Relaxed structures: amorphous Hf54Al28La18 oxide

A learned potential made each cell by melting and quenching, and DFT then relaxed it at 0 K.

A cell of the glass, with its volume free (Al10Hf19La6O62), relaxed in r2SCAN+rVV10:
97
Lattice="10.6824 0 0 0 10.6824 0 0 0 10.6824" pbc="T T T"
O 8.464 1.87 0.286
O 5.009 7.693 0.286
O 2.595 6.377 0.405
O 7.24 9.435 0.365
La 4.187 1.388 0.568
Al 9.885 3.143 0.608
O 6.514 5.671 0.563
O 8.807 4.55 0.712
O 4.186 9.934 0.976
Hf 4.359 5.79 1.069
O 8.684 7.235 1.091
O 1.553 1.608 1.158
O 0.721 4.218 1.207
Hf 10.451 6.033 1.241
O 6.151 2.519 1.436
O 3.722 3.812 1.396
O 9.863 10.291 1.494
Al 0.912 10.631 1.538
Al 4.966 8.707 1.936
Hf 8.438 9.078 2.04
O 9.908 2.483 2.243
Hf 8.015 1.885 2.44
Hf 7.531 5.565 2.433
O 6.552 7.799 2.414
O 0.761 7.225 2.491
O 3.776 7.393 2.628
O 1.889 9.764 2.699
Hf 1.23 2.941 2.804
O 5.321 5.401 2.908
O 7.34 10.652 2.881
Al 2.18 8.054 3.038
Hf 4.946 3.34 3.112
O 9.454 5.608 3.05
O 4.449 1.387 3.18
O 7.419 3.643 3.252
O 4.942 9.272 3.689
O 0.986 1.189 3.765
O 8.999 8.854 3.915
O 2.832 3.677 3.956
Hf 5.537 7.28 4.295
Al 4.682 0.163 4.41
O 7.203 6.086 4.407
O 8.811 1.371 4.462
Al 1.665 10.351 4.471
O 0.18 3.517 4.581
La 10.131 7.009 4.713
O 1.794 8.49 4.746
Hf 7.928 10.283 4.896
O 5.614 3.308 5.031
Al 10.585 1.726 5.277
O 3.192 0.069 5.381
O 1.478 6.04 5.497
O 6.103 0.332 5.586
La 7.919 4.004 5.619
O 6.656 8.42 5.566
Hf 1.833 4.079 5.712
O 0.339 10.611 5.719
O 4.301 6.948 5.953
O 1.624 2.176 6.286
Hf 2.342 7.547 6.506
O 8.85 9.41 6.544
Al 4.888 3.325 6.574
O 8.678 6.29 6.561
O 9.546 2.289 6.693
O 3.515 4.358 6.897
O 4.451 1.796 7.172
O 0.264 7.603 7.278
Hf 7.593 7.941 7.253
Hf 2.642 0.772 7.351
O 6.114 4.295 7.432
O 2.069 9.345 7.499
Hf 10.667 9.71 7.516
O 0.646 4.434 7.637
Hf 5.731 0.281 7.661
Hf 4.705 5.828 7.865
Al 10.223 3.062 8.079
O 0.813 0.771 8.249
Hf 9.941 6.008 8.238
O 2.927 6.71 8.284
O 7.013 9.607 8.413
O 8.877 4.21 8.466
O 6.073 7.143 8.461
O 4.153 10.296 8.537
O 6.625 1.453 9.015
O 8.52 7.24 9.037
O 9.579 10.102 9.136
O 2.756 1.982 9.346
La 2.14 4.495 9.732
O 4.559 4.948 9.688
O 0.058 2.658 9.775
Hf 8.016 0.16 9.878
Al 1.24 1.238 9.927
La 6.986 3.741 9.869
La 2.982 8.578 9.94
O 0.223 6.103 9.955
Hf 6.984 7.475 10.394
O 1.426 10.215 10.548

A cell of the glass, with its volume free (Al10Hf19La6O62), relaxed in r2SCAN+rVV10:
97
Lattice="10.7614 0 0 0 10.7614 0 0 0 10.7614" pbc="T T T"
Hf 2.217 2.02 0.098
O 0.758 5.824 0.302
O 6.296 0.735 0.395
O 7.577 8.867 0.424
O 8.376 2.38 0.582
O 2.732 4.024 0.576
O 6.947 4.793 0.561
O 10.286 8.444 0.58
Al 0.227 10.131 0.584
Hf 6.463 2.81 0.844
La 6.09 7.387 1.089
La 9.36 4.686 1.219
O 4.232 9.062 1.192
Al 4.855 10.707 1.25
O 1.733 9.666 1.346
O 10.13 0.655 1.547
Hf 8.045 10.643 1.459
O 2.91 6.981 1.8
Hf 1.906 5.332 1.912
O 1.786 1.974 2.209
O 8.276 6.734 2.17
O 5.295 2.903 2.438
O 6.238 9.977 2.454
Hf 9.893 7.843 2.617
O 4.114 0.634 2.789
Hf 2.665 8.713 2.784
Al 0.118 1.67 2.859
O 10.135 3.269 2.868
O 0.165 5.831 2.873
O 8.968 9.572 2.985
O 7.9 1.129 3.107
O 3.439 4.609 3.095
Hf 3.42 2.591 3.299
O 5.725 6.85 3.38
O 0.885 8.433 3.666
Al 5.211 10.397 3.802
O 8.281 4.669 3.916
Al 4.443 5.76 3.936
O 4.051 9.178 4.242
Al 8.925 0.202 4.337
O 10.595 0.767 4.337
La 6.826 2.786 4.36
Hf 7.472 6.361 4.433
Hf 10.433 4.581 4.488
O 9.259 7.275 4.517
O 1.312 3.484 4.603
O 3.223 6.766 4.691
O 5.597 4.914 4.955
O 4.182 2.483 5.085
O 5.657 0.398 5.332
Al 4.236 8.018 5.608
O 8.638 9.662 5.633
O 8.186 1.257 5.715
La 10.673 8.552 5.883
O 0.435 6.136 5.96
O 9.55 3.877 6.217
O 5.872 8.551 6.204
Al 4.284 1.171 6.311
O 2.59 0.585 6.394
O 7.714 6.28 6.509
O 6.703 3.332 6.608
O 2.727 8.451 6.553
O 2.914 4.387 6.71
Hf 2.348 6.251 6.716
Hf 7.053 10.225 6.691
La 1.235 2.551 6.805
Hf 4.959 4.323 6.835
O 4.524 6.558 6.786
Hf 8.373 2.507 7.276
Al 2.894 9.971 7.467
O 4.556 2.355 7.626
Hf 9.342 5.682 7.675
O 4.615 10.56 7.744
Hf 6.168 7.262 7.944
O 10.062 1.743 8.125
O 10 7.584 8.122
O 7.137 0.966 8.167
O 0.251 4.674 8.182
O 7.477 8.957 8.231
O 5.765 5.254 8.425
O 2.435 6.28 8.728
O 8.435 4.041 8.775
O 1.958 9.602 8.83
O 2.24 2.822 9.026
Hf 5.336 1.226 9.09
O 7.895 6.497 9.327
Al 6.986 4.735 9.527
Hf 1.565 4.678 9.604
O 5.118 7.735 9.55
O 5.94 3.063 9.742
Hf 8.86 8.475 9.657
Hf 9.887 1.689 10.102
La 2.806 8.142 10.193
O 9.239 10.469 10.194
O 0.878 0.678 10.299
O 3.92 0.924 10.679
O 0.239 3.224 10.743

A cell of the glass, with its volume free (Al9Hf19La7O62), relaxed in r2SCAN+rVV10:
97
Lattice="10.9826 0 0 0 10.9826 0 0 0 10.9826" pbc="T T T"
O 2.66 7.158 0.134
O 1.562 4.885 0.27
O 9.766 5.007 0.254
O 7.073 6.688 0.487
O 5.169 8.367 0.8
O 4.238 4.248 0.917
O 2.861 9.929 0.856
O 9.704 0.133 1.025
Hf 0.24 3.904 1.314
Hf 0.354 9.78 1.343
O 7.286 4.007 1.376
O 7.341 1.206 1.512
La 5.41 10.709 1.536
Hf 3.367 8.065 1.752
O 4.81 1.983 2.021
Al 6.446 2.625 2.03
Al 6.392 7.257 2.095
Al 3.619 3.266 2.187
Al 8.899 1.054 2.305
O 1.849 2.963 2.326
O 9.885 8.745 2.322
O 6.96 8.91 2.46
O 4.71 6.675 2.61
O 1.483 8.499 2.628
O 10.02 2.432 2.658
O 0.756 0.1 2.888
O 10.636 5.133 2.898
Al 8.457 9.301 3.184
O 3.827 9.416 3.324
O 7.299 6.327 3.447
O 8.578 0.043 3.731
O 7.086 2.681 3.726
La 8.585 4.426 3.71
O 5.708 0.017 3.812
O 4.091 3.932 3.774
Hf 0.794 1.934 3.868
La 10.865 7.272 3.921
Hf 2 9.971 4.172
O 2.568 1.006 4.482
Hf 4.487 5.861 4.538
O 2.638 6.485 4.566
O 8.76 8.44 4.698
O 5.522 7.775 4.945
Hf 6.817 1.158 5.016
Hf 4.974 9.653 5.081
O 0.441 9.217 5.158
O 1.443 3.376 5.271
Hf 3.446 2.708 5.424
O 10.782 1.286 5.477
Hf 7.391 7.092 5.463
O 9.128 5.923 5.819
O 3.048 9.275 5.809
O 5.131 1.691 5.918
O 6.222 5.486 6.049
O 6.84 10.153 6
La 9.534 10.398 6.054
O 3.909 4.535 6.21
O 8.032 1.441 6.553
La 2.034 5.825 6.723
O 4.095 6.942 7.224
O 4.651 10.364 7.205
O 2.781 2.028 7.279
La 0.397 2.556 7.333
O 7.35 7.965 7.293
O 9.092 3.554 7.375
Al 9.434 5.242 7.453
O 0.177 5.055 7.846
Hf 3.383 8.731 7.779
Hf 5.171 5.151 7.862
O 9.79 8.932 8.016
O 5.381 3.056 8.125
Hf 6.434 9.791 8.053
Hf 4.423 1.303 8.183
Hf 7.462 2.601 8.2
O 1.504 7.916 8.196
O 10.501 0.479 8.444
O 6.486 0.695 8.649
Al 8.515 7.914 8.612
O 3.163 4.852 8.72
O 2.409 10.272 8.791
O 7.076 4.592 8.882
O 9.05 6.294 8.89
Hf 0.47 9.594 8.97
O 4.962 8.828 9.114
O 5.2 6.231 9.695
O 7.395 8.739 9.692
O 8.421 2.367 9.906
La 0.348 6.332 9.956
O 3.922 1.051 10.099
Hf 9.979 1.197 10.305
Al 5.939 7.765 10.301
Al 2.635 10.939 10.435
O 0.852 0.019 10.63
Hf 3.5 5.41 10.59
O 0.006 8.585 10.613
O 0.122 2.653 10.693
Hf 7.845 4.989 10.733

A cell of the glass, with its volume free (Al10Hf19La6O62), relaxed in r2SCAN+rVV10:
97
Lattice="10.7124 0 0 0 10.7124 0 0 0 10.7124" pbc="T T T"
Hf 1.844 6.563 0.393
Hf 9.097 9.421 0.352
Hf 3.725 9.748 0.498
O 9.375 3.296 0.696
Al 0.387 3.599 0.701
O 4.299 1.058 0.842
O 3.583 5.374 0.821
O 5.626 6.794 0.766
Hf 6.47 0.688 1.101
O 0.52 1.485 1.288
Hf 5.705 4.696 1.422
O 7.821 5.368 1.366
O 7.809 7.902 1.379
O 5.42 9.497 1.475
O 6.884 2.807 1.64
O 8.505 0.272 1.66
O 10.254 8.253 1.699
O 2.363 9.892 1.969
O 1.559 3.769 2.054
Al 8.5 3.768 2.223
Al 9.908 1.016 2.379
O 1.746 6.95 2.372
O 4.473 3.472 2.455
La 2.657 1.717 2.566
Hf 9.111 6.757 2.603
Hf 5.929 7.88 2.614
O 5.757 0.807 3.027
O 9.778 4.922 3.009
Hf 1.067 8.8 2.985
O 5.408 5.862 3.107
O 9.388 2.442 3.218
La 2.995 5.238 3.401
O 10.685 10.495 3.381
O 7.308 4.101 3.712
O 4.265 8.003 3.75
Hf 5.842 2.673 3.796
O 7.52 6.885 3.86
O 6.768 9.241 4.047
O 9.982 7.648 4.364
O 3.985 2.148 4.493
Al 6.479 5.448 4.51
Al 5.824 10.635 4.549
Hf 10.433 3.453 4.645
O 1.345 1.949 4.812
O 1.133 5.029 4.892
O 1.824 8.873 4.85
Al 3.578 8.772 5.149
O 5.24 4.248 5.21
O 6.671 1.327 5.324
O 4.239 10.407 5.311
Hf 7.9 8.25 5.5
La 0.146 10.598 5.716
O 9.635 2.017 5.848
O 9.293 4.819 5.779
Hf 0.015 6.374 5.862
Hf 3.034 1.539 6.094
O 6.717 6.267 6.113
O 8.559 10.123 6.066
Al 8.156 1.229 6.268
O 3.859 7.922 6.678
O 6.378 8.662 6.667
O 2.709 3.403 6.898
O 8.974 7.024 6.933
O 1.954 0.179 7.104
Al 8.078 5.363 7.067
Hf 5.035 3.782 7.161
Al 5.448 7.19 7.157
O 0.602 7.776 7.26
O 7.006 3.925 7.393
O 4.634 1.72 7.489
O 0.353 5.199 7.67
O 4.654 5.63 7.696
O 7.985 1.335 7.981
La 2.363 8.881 8.323
La 6.6 10.243 8.351
Hf 1.847 4.158 8.543
Hf 10.279 6.775 8.81
O 8.505 5.483 8.916
O 5.969 7.339 8.937
O 2.507 5.961 9.122
O 3.781 3.559 9.263
O 4.467 10.173 9.272
Hf 4.127 1.561 9.535
La 7.963 3.08 9.511
O 8.8 7.95 9.644
Hf 4.458 6.046 9.745
O 0.924 2.766 9.774
O 10.23 10.607 9.944
O 2.353 0.387 10.036
O 6.101 1.656 9.956
O 0.791 7.882 9.967
O 6.101 4.784 10.11
Al 0.758 1.028 10.308
Hf 7.361 6.668 10.358
O 0.403 5.266 10.549
O 3.394 7.897 10.453
O 7.277 10.049 10.462

A cell of the glass, with its volume free (Al10Hf19La6O62), relaxed in r2SCAN+rVV10:
97
Lattice="10.805 0 0 0 10.805 0 0 0 10.805" pbc="T T T"
O 2.278 3.465 0.163
La 2.802 7.755 0.166
O 9.439 1.011 0.37
O 10.486 3.484 0.607
Hf 5.887 9.587 0.66
O 1.55 9.473 0.961
O 1.549 5.713 1.072
O 2.191 1.133 1.203
Hf 7.292 5.694 1.249
O 9.109 6.704 1.199
Hf 3.66 4.63 1.31
O 4.579 2.656 1.35
O 8.065 9.155 1.414
O 4.158 9.212 1.601
O 6.34 0.404 1.798
Hf 1.004 2.799 2.049
O 5.542 4.947 2.079
Al 2.709 10.331 2.1
O 3.538 6.463 2.384
La 8.729 0.547 2.504
Al 5.139 1.455 2.538
O 6.737 7.165 2.688
O 2.52 3.915 2.835
O 7.843 4.202 2.797
Hf 8.868 7.952 2.924
O 10.646 1.68 3.039
Hf 1.508 5.887 3.135
O 10.007 9.626 3.142
O 3.89 0.463 3.255
Al 5.095 6.791 3.307
O 0.231 7.373 3.437
O 0.097 4.464 3.496
Al 6.207 4.159 3.64
O 2.12 9.727 3.68
O 5.737 2.48 3.795
O 8.838 6.36 4.24
Hf 9.04 4.417 4.388
O 4.427 8.024 4.429
O 5.342 5.508 4.569
Hf 0.519 9.045 4.666
O 8.275 8.714 4.812
Hf 3.845 9.937 4.889
O 2.274 5.851 5
O 5.857 10.495 5.04
O 7.104 3.981 5.326
O 9.752 2.995 5.582
Al 7.342 9.856 5.733
Al 8.833 7.181 5.837
O 10.716 10.55 5.777
O 2.146 8.634 5.965
La 5.751 1.881 6.074
Hf 3.49 7.108 6.051
Al 6.272 5.323 6.163
O 8.007 0.702 6.317
O 3.513 0.473 6.422
La 0.875 4.464 6.375
O 7.244 6.722 6.44
O 10.436 7.854 6.354
O 9.473 5.429 6.485
Hf 10.054 1.343 6.551
O 1.08 2.158 6.801
O 3.706 3.22 6.966
O 4.813 5.835 7.149
O 4.481 8.726 7.051
Al 2.689 1.8 7.237
O 7.542 9.214 7.338
O 2.322 6.466 7.634
O 5.737 0.374 7.951
O 6.972 4.561 7.989
Hf 0.805 7.959 8.029
Al 8.672 5.244 8.058
Hf 7.665 0.111 8.436
Hf 3.602 4.768 8.428
La 6.232 7.538 8.42
Hf 4.032 10.146 8.467
O 9.628 1.191 8.555
O 1.723 4.151 8.579
O 2.709 1.094 8.875
O 8.575 6.752 8.939
O 2.113 9.244 8.854
O 9.822 4.18 8.952
O 7.307 2.037 9.211
O 10.19 9.023 9.324
O 4.749 3.3 9.444
Al 6.466 3.553 9.372
O 0.616 6.69 9.565
O 4.696 8.712 9.772
O 7.359 9.567 9.868
Hf 9.056 2.643 10.118
Hf 0.74 4.798 10.206
O 3.868 5.645 10.239
La 0.632 10.784 10.184
O 4.731 0.257 10.432
Hf 8.745 8.062 10.449
Hf 3.624 1.883 10.581
O 7.523 4.091 10.697
O 6.75 7.164 10.794

A cell of the glass, with its volume free (Al11Hf19La7O65), relaxed in r2SCAN+rVV10:
102
Lattice="10.914 0 0 0 10.914 0 0 0 10.914" pbc="T T T"
O 1.947 5.769 0.048
La 8.994 2.659 0.296
Hf 0.061 9.964 0.706
O 5.038 1.305 0.821
O 5.264 4.971 0.91
O 2.36 2.318 1.048
O 0.204 3.599 1.034
O 4.07 7.238 0.99
Al 7.686 8.832 1.026
O 10.5 1.068 1.233
La 10.268 5.877 1.244
O 0.15 8.064 1.303
Hf 2.071 7.476 1.397
O 7.101 7.207 1.527
O 9.13 9.765 1.621
Al 6.283 0.59 1.804
O 7.847 1.359 1.799
O 1.604 10.767 1.817
O 8.384 4.664 1.888
Al 0.901 2.334 2.175
La 4.268 3.055 2.229
O 6.499 9.786 2.155
Hf 5.468 6.489 2.362
O 1.28 6.005 2.522
Hf 9.356 0.438 2.929
O 2.441 8.696 2.921
O 5.623 1.028 3.411
O 2.063 3.337 3.366
O 10.582 2.012 3.563
Al 7.919 4.792 3.596
Al 1.718 10.263 3.556
O 3.677 5.78 3.733
O 6.195 5.131 3.759
O 5.254 7.855 3.773
O 10.819 10.156 3.921
Al 1.812 5.092 3.963
Hf 6.032 9.774 4.152
O 7.944 0.136 4.304
O 2.461 0.758 4.303
O 8.103 3.204 4.328
O 10.912 4.628 4.472
Hf 3.24 7.87 4.565
O 4.7 3.093 4.738
O 8.717 5.954 4.746
O 4.178 9.676 4.811
Hf 6.548 1.978 5.017
O 1.49 6.655 5.003
Al 10.6 6.283 5.21
Hf 2.411 2.388 5.339
Hf 9.999 3.011 5.313
O 7.375 8.814 5.314
O 1.799 9.265 5.421
Hf 4.748 5.023 5.455
Al 0.055 9.337 5.514
O 2.56 4.466 5.634
O 9.964 7.92 5.647
O 6.117 0.198 5.983
O 8.665 1.6 6.137
O 3.732 6.923 6.27
Hf 7.96 7.154 6.273
O 0.624 2.016 6.372
Hf 8.164 10.529 6.365
O 6.179 6.269 6.484
O 6.442 3.034 6.778
O 0.103 5.821 6.842
O 10.233 10.334 6.816
La 3.63 10.459 6.821
O 3.456 1.842 6.904
O 9.39 3.913 7.141
Hf 2.087 5.777 7.16
O 4.144 4.901 7.529
Al 4.85 6.93 7.721
O 7.948 8.929 7.749
O 5.145 8.706 7.821
Hf 8.138 2.545 7.939
O 8.814 6.52 8.093
O 7.52 0.548 8.151
Hf 0.33 0.732 8.241
Al 10.207 5.136 8.249
O 1.855 10.098 8.351
La 4.848 2.779 8.514
O 1.149 4.546 8.578
O 3.043 7.099 8.711
O 0.406 7.608 8.744
Hf 6.283 10.007 8.823
O 4.722 0.334 8.99
O 9.775 1.861 8.994
Hf 9.531 8.368 8.951
Al 1.871 8.46 9.092
O 5.546 6.384 9.296
O 1.593 1.761 9.451
O 7.203 3.337 9.543
O 10.417 10.159 9.671
O 9.726 4.845 9.975
O 3.552 3.853 10.142
La 7.43 5.731 10.345
Hf 1.558 3.65 10.36
Hf 3.938 5.826 10.408
O 6.896 9.585 10.56
O 8.835 7.76 10.668
La 3.105 0.35 10.817
O 2.031 8.99 10.768
